Relaxed structures: I41/a SrMoO4(001) on Pnma La2TiO5(100)

3 cells of SrMoO4(001) on 2 of La2TiO5(100), with [110] along [010]; the film is strained by +2.8% and −0.5% in the plane and −0.7% along its normal. The learned potential PET-MAD placed the film on the substrate, for up to three pairs of terminations. DFT then relaxed up to 6 Å on each side of the interface, with the rest of the substrate held and the rest of the film rigid, and the same atoms of each slab alone.

The interface (32 La, 21 Mo, 164 O, 21 Sr and 16 Ti atoms), relaxed in r2SCAN+rVV10:
254
Lattice="-7.8388 0 0 -3.9194 -11.378 0 0 0 56" pbc="T T F"
O -10.726 -8.722 7.249
O -6.807 -8.722 7.249
O -5.687 -4.516 7.251
O -1.767 -4.516 7.251
La -6.833 -2.746 7.952
La -2.913 -2.746 7.952
La -6.818 -6.431 8.103
La -2.898 -6.431 8.103
Ti -10.745 -9.715 8.666
Ti -6.826 -9.715 8.666
O -6.835 -0.351 8.869
O -2.916 -0.351 8.869
O -8.798 -9.856 9.252
O -4.878 -9.856 9.252
O -4.918 -2.639 9.253
O -0.999 -2.639 9.253
O -8.827 -6.183 9.497
O -4.907 -6.183 9.497
O -6.923 -4.359 9.714
O -3.004 -4.359 9.714
O -6.84 -8.206 9.814
O -2.921 -8.206 9.814
Ti -8.867 -4.386 10.088
Ti -4.947 -4.386 10.088
La -4.886 -0.537 10.5
La -0.966 -0.537 10.5
La -8.805 -8.111 11.103
La -4.886 -8.111 11.103
O -8.847 -4.174 11.834
O -4.928 -4.174 11.834
O -6.852 -1.176 11.963
O -2.933 -1.176 11.963
O -8.819 -10.214 12.217
O -4.899 -10.214 12.217
O -6.859 -7.623 12.534
O -2.939 -7.623 12.534
La -6.859 -3.247 13.178
La -2.939 -3.247 13.178
La -10.778 -10.682 13.619
La -6.859 -10.682 13.619
Ti -6.859 -7.144 14.252
Ti -2.939 -7.144 14.252
O -8.819 -3.085 14.534
O -4.899 -3.085 14.534
O -6.859 -5.298 14.62
O -2.939 -5.298 14.62
O -8.819 -7.106 14.739
O -4.899 -7.106 14.739
O -6.859 -1.417 15.009
O -2.939 -1.417 15.009
O -8.819 -10.988 15.128
O -4.899 -10.988 15.128
O -10.778 -8.774 15.215
O -6.859 -8.774 15.215
Ti -4.899 -1.455 15.496
Ti -0.98 -1.455 15.496
La -8.819 -4.993 16.129
La -4.899 -4.993 16.129
La -8.819 -8.936 16.57
La -4.899 -8.936 16.57
O -4.899 -1.934 17.215
O -0.98 -1.934 17.215
O -6.859 -4.526 17.531
O -2.939 -4.526 17.531
O -8.819 -6.853 17.715
O -4.899 -6.853 17.715
O -10.778 -9.444 18.032
O -6.859 -9.444 18.032
La -6.859 -2.442 18.676
La -2.939 -2.442 18.676
La -6.859 -6.385 19.117
La -2.939 -6.385 19.117
Ti -10.778 -9.923 19.75
Ti -6.859 -9.923 19.75
O -4.899 -2.604 20.032
O -0.98 -2.604 20.032
O -6.859 -0.391 20.118
O -2.939 -0.391 20.118
O -8.819 -9.961 20.237
O -4.899 -9.961 20.237
O -6.859 -4.272 20.507
O -2.939 -4.272 20.507
O -8.819 -6.08 20.626
O -4.899 -6.08 20.626
O -6.859 -8.293 20.712
O -2.939 -8.293 20.712
Ti -8.819 -4.234 20.994
Ti -4.899 -4.234 20.994
La -4.899 -0.696 21.627
La -0.98 -0.696 21.627
La -8.819 -8.131 22.068
La -4.899 -8.131 22.068
O -8.819 -3.755 22.713
O -4.899 -3.755 22.713
O -6.844 -1.236 22.987
O -2.948 -1.155 23.022
O -8.802 -10.217 23.244
O -4.889 -10.233 23.247
O -2.993 -7.309 23.391
O -6.844 -7.412 23.463
La -6.819 -3.282 24.205
La -2.964 -3.213 24.174
La -10.751 -10.852 24.612
La -6.834 -10.772 24.663
Ti -2.986 -7.052 25.134
Ti -6.906 -7.071 25.193
O -8.868 -7.036 25.459
O -2.999 -5.203 25.529
O -8.818 -3.119 25.494
O -4.95 -7.07 25.64
O -6.874 -5.254 25.706
O -10.846 -8.835 25.827
O -4.884 -3.16 25.771
O -6.823 -1.477 25.969
O -2.914 -1.442 26.02
O -6.878 -8.752 26.119
O -4.86 -11.052 26.227
O -8.792 -11.001 26.22
Ti -0.79 -1.596 26.581
Ti -4.718 -1.452 26.678
La -8.988 -5.01 27.042
La -4.853 -5.162 27.09
La -4.827 -8.921 27.283
La -8.986 -8.688 27.26
O -2.919 -6.851 27.714
O -7.658 -6.638 28.088
O -8.407 -2.44 28.112
O -2.937 -3.776 28.358
O -4.598 -1.603 28.436
O -10.677 -10.088 28.79
O -5.452 -7.317 29.164
O -5.427 -10.681 29.263
O -5.388 -4.164 29.388
O -8.534 -8.51 29.539
Mo -7.173 -7.247 29.897
Mo -3.842 -3.394 29.85
Sr -7.733 -10.996 30.073
Mo -3.858 -10.674 30.115
Sr -3.162 -7.064 30.166
Sr -7.47 -3.192 30.177
O -7.767 -5.754 30.708
O -7.07 -0.788 30.793
O -3.042 -4.594 30.902
O -3.808 -1.94 30.923
O -3.786 -9.327 31.247
O -6.749 -8.385 31.209
O -5.712 -11.329 31.977
O -8.941 -10.384 32.144
O -4.882 -6.458 32.095
O -5.808 -3.681 32.121
O -1.072 -2.784 32.13
O -9.625 -7.494 32.205
Sr -9.294 -5.138 33.024
Sr -5.382 -1.353 33.037
Mo -9.283 -8.948 33.143
Sr -5.391 -8.883 33.105
Mo -5.359 -5.099 33.095
Mo -1.467 -1.326 33.053
O -6.834 -5.551 33.994
O -3.905 -4.686 34.041
O -2.927 -1.665 34.005
O -7.847 -0.921 33.985
O -10.739 -9.285 34.098
O -7.843 -8.593 34.114
O -8.775 -11.165 35.039
O -5.902 -10.44 35.044
O -4.855 -7.373 35.039
O -9.822 -6.648 35.044
O -8.775 -3.58 35.039
O -5.902 -2.855 35.044
Sr -11.259 -10.806 36.019
Mo -7.34 -10.805 36.021
Sr -7.34 -7.013 36.019
Mo -3.42 -7.013 36.021
Mo -7.34 -3.22 36.021
Sr -3.421 -3.22 36.019
O -7.718 -9.376 37.008
O -3.048 -8.444 37.008
O -3.799 -5.583 37.008
O -6.968 -4.651 37.008
O -7.718 -1.79 37.008
O -3.048 -0.858 37.008
O -9.679 -11.273 37.984
O -5.006 -10.34 37.983
O -5.759 -7.48 37.984
O -8.925 -6.547 37.983
O -1.84 -3.687 37.984
O -5.006 -2.755 37.983
Sr -9.298 -8.91 38.972
Mo -5.38 -8.91 38.971
Mo -9.3 -5.117 38.971
Sr -5.379 -5.117 38.972
Mo -5.38 -1.324 38.971
Sr -1.46 -1.325 38.972
O -3.943 -8.545 39.947
O -7.862 -4.753 39.947
O -3.943 -0.96 39.947
O -6.814 -9.27 39.954
O -2.895 -5.477 39.954
O -6.814 -1.685 39.954
O -4.855 -11.165 40.945
O -9.822 -10.44 40.949
O -8.775 -7.373 40.945
O -5.902 -6.648 40.949
O -4.855 -3.58 40.945
O -1.983 -2.855 40.949
Mo -11.259 -10.805 41.926
Sr -7.34 -10.806 41.925
Mo -7.34 -7.013 41.926
Sr -3.421 -7.013 41.925
Sr -7.34 -3.22 41.925
Mo -3.42 -3.22 41.926
O -3.798 -9.376 42.913
O -6.968 -8.444 42.913
O -7.718 -5.583 42.913
O -3.048 -4.651 42.913
O -3.799 -1.79 42.913
O -6.968 -0.858 42.913
O -5.734 -11.285 43.895
O -8.951 -10.328 43.894
O -9.654 -7.492 43.895
O -5.031 -6.536 43.894
O -5.734 -3.7 43.895
O -1.112 -2.743 43.894
Mo -9.301 -8.911 44.896
Sr -5.382 -8.911 44.883
Sr -9.301 -5.118 44.883
Mo -5.382 -5.118 44.896
Sr -5.382 -1.325 44.883
Mo -1.462 -1.325 44.896
O -10.782 -9.241 45.833
O -7.82 -8.575 45.83
O -6.863 -5.448 45.833
O -3.9 -4.783 45.83
O -2.944 -1.655 45.833
O -7.82 -0.99 45.83
O -8.877 -11.1 46.847
O -4.957 -7.308 46.847
O -8.877 -3.515 46.847
O -5.805 -10.507 46.853
O -9.724 -6.714 46.853
O -5.805 -2.921 46.853
Mo -7.342 -10.805 47.75
Mo -3.423 -7.012 47.75
Mo -7.342 -3.219 47.75
Sr -11.262 -10.805 47.758
Sr -7.343 -7.012 47.758
Sr -3.423 -3.219 47.758
O -7.571 -9.381 48.742
O -3.195 -8.438 48.74
O -3.652 -5.588 48.742
O -7.115 -4.645 48.74
O -7.571 -1.795 48.742
O -3.196 -0.852 48.74

The strained slab of I41/a SrMoO4(001) alone (21 Mo, 84 O and 21 Sr atoms), relaxed in r2SCAN+rVV10:
126
Lattice="-7.8388 0 0 -3.9194 -11.378 0 0 0 33.6" pbc="T T F"
O -4.859 -11.049 7.042
O -9.851 -10.55 7.042
O -8.781 -7.257 7.042
O -5.935 -6.757 7.041
O -4.861 -3.463 7.042
O -2.014 -2.963 7.042
Mo -11.275 -10.799 8.03
Sr -7.356 -10.8 7.997
Mo -7.357 -7.007 8.03
Sr -3.438 -7.007 7.996
Sr -7.357 -3.214 7.996
Mo -3.438 -3.213 8.03
O -3.756 -9.285 8.954
O -7.037 -8.521 8.953
O -7.677 -5.492 8.954
O -3.118 -4.728 8.953
O -3.757 -1.7 8.955
O -7.037 -0.936 8.954
O -5.739 -11.247 9.916
O -8.974 -10.353 9.915
O -9.658 -7.454 9.916
O -5.055 -6.56 9.915
O -5.739 -3.662 9.916
O -1.135 -2.767 9.915
Mo -9.315 -8.903 10.89
Sr -5.396 -8.903 10.895
Sr -9.315 -5.111 10.895
Mo -5.395 -5.111 10.89
Sr -5.396 -1.318 10.895
Mo -1.476 -1.318 10.891
O -10.751 -9.261 11.867
O -7.877 -8.544 11.865
O -6.831 -5.469 11.867
O -3.957 -4.751 11.864
O -2.912 -1.676 11.867
O -7.877 -0.959 11.865
O -8.789 -11.161 12.869
O -5.916 -10.436 12.874
O -4.869 -7.369 12.869
O -9.836 -6.644 12.874
O -8.789 -3.576 12.869
O -5.916 -2.851 12.874
Sr -11.273 -10.802 13.849
Sr -7.354 -7.009 13.849
Sr -3.434 -3.216 13.849
Mo -7.354 -10.801 13.851
Mo -3.434 -7.008 13.851
Mo -7.354 -3.216 13.851
O -7.732 -9.371 14.838
O -3.062 -8.439 14.838
O -3.812 -5.579 14.838
O -6.981 -4.647 14.838
O -7.732 -1.786 14.838
O -3.062 -0.854 14.838
O -9.693 -11.268 15.814
O -5.02 -10.336 15.813
O -5.773 -7.476 15.814
O -8.939 -6.543 15.813
O -1.854 -3.683 15.814
O -5.02 -2.75 15.813
Sr -9.312 -8.906 16.802
Mo -5.394 -8.905 16.8
Mo -9.314 -5.113 16.8
Sr -5.393 -5.113 16.802
Mo -5.394 -1.32 16.8
Sr -1.474 -1.321 16.802
O -6.828 -9.266 17.784
O -3.957 -8.541 17.777
O -2.909 -5.473 17.784
O -7.876 -4.749 17.777
O -6.828 -1.681 17.784
O -3.957 -0.956 17.777
O -4.869 -11.161 18.774
O -9.836 -10.436 18.779
O -8.789 -7.369 18.774
O -5.916 -6.644 18.779
O -4.869 -3.576 18.774
O -1.997 -2.851 18.779
Mo -11.273 -10.801 19.756
Sr -7.354 -10.802 19.755
Mo -7.354 -7.008 19.756
Sr -3.435 -7.009 19.755
Sr -7.354 -3.216 19.755
Mo -3.434 -3.216 19.756
O -3.812 -9.371 20.743
O -6.981 -8.439 20.743
O -7.732 -5.579 20.743
O -3.062 -4.647 20.743
O -3.812 -1.786 20.743
O -6.981 -0.854 20.743
O -5.748 -11.281 21.725
O -8.965 -10.324 21.723
O -9.668 -7.488 21.725
O -5.045 -6.532 21.723
O -5.748 -3.695 21.725
O -1.126 -2.739 21.723
Mo -9.315 -8.906 22.725
Sr -5.396 -8.906 22.712
Sr -9.315 -5.114 22.712
Mo -5.396 -5.114 22.725
Sr -5.396 -1.321 22.712
Mo -1.476 -1.321 22.725
O -10.796 -9.236 23.663
O -7.834 -8.571 23.66
O -6.877 -5.444 23.663
O -3.914 -4.779 23.66
O -2.958 -1.651 23.663
O -7.834 -0.986 23.66
O -8.891 -11.096 24.676
O -5.819 -10.502 24.683
O -4.971 -7.304 24.676
O -9.738 -6.71 24.683
O -8.891 -3.511 24.676
O -5.819 -2.917 24.683
Sr -11.276 -10.8 25.587
Mo -7.356 -10.8 25.579
Sr -7.357 -7.008 25.587
Mo -3.437 -7.008 25.579
Mo -7.356 -3.215 25.579
Sr -3.437 -3.215 25.587
O -7.585 -9.376 26.572
O -3.209 -8.434 26.57
O -3.666 -5.584 26.572
O -7.129 -4.641 26.57
O -7.585 -1.791 26.572
O -3.209 -0.848 26.57
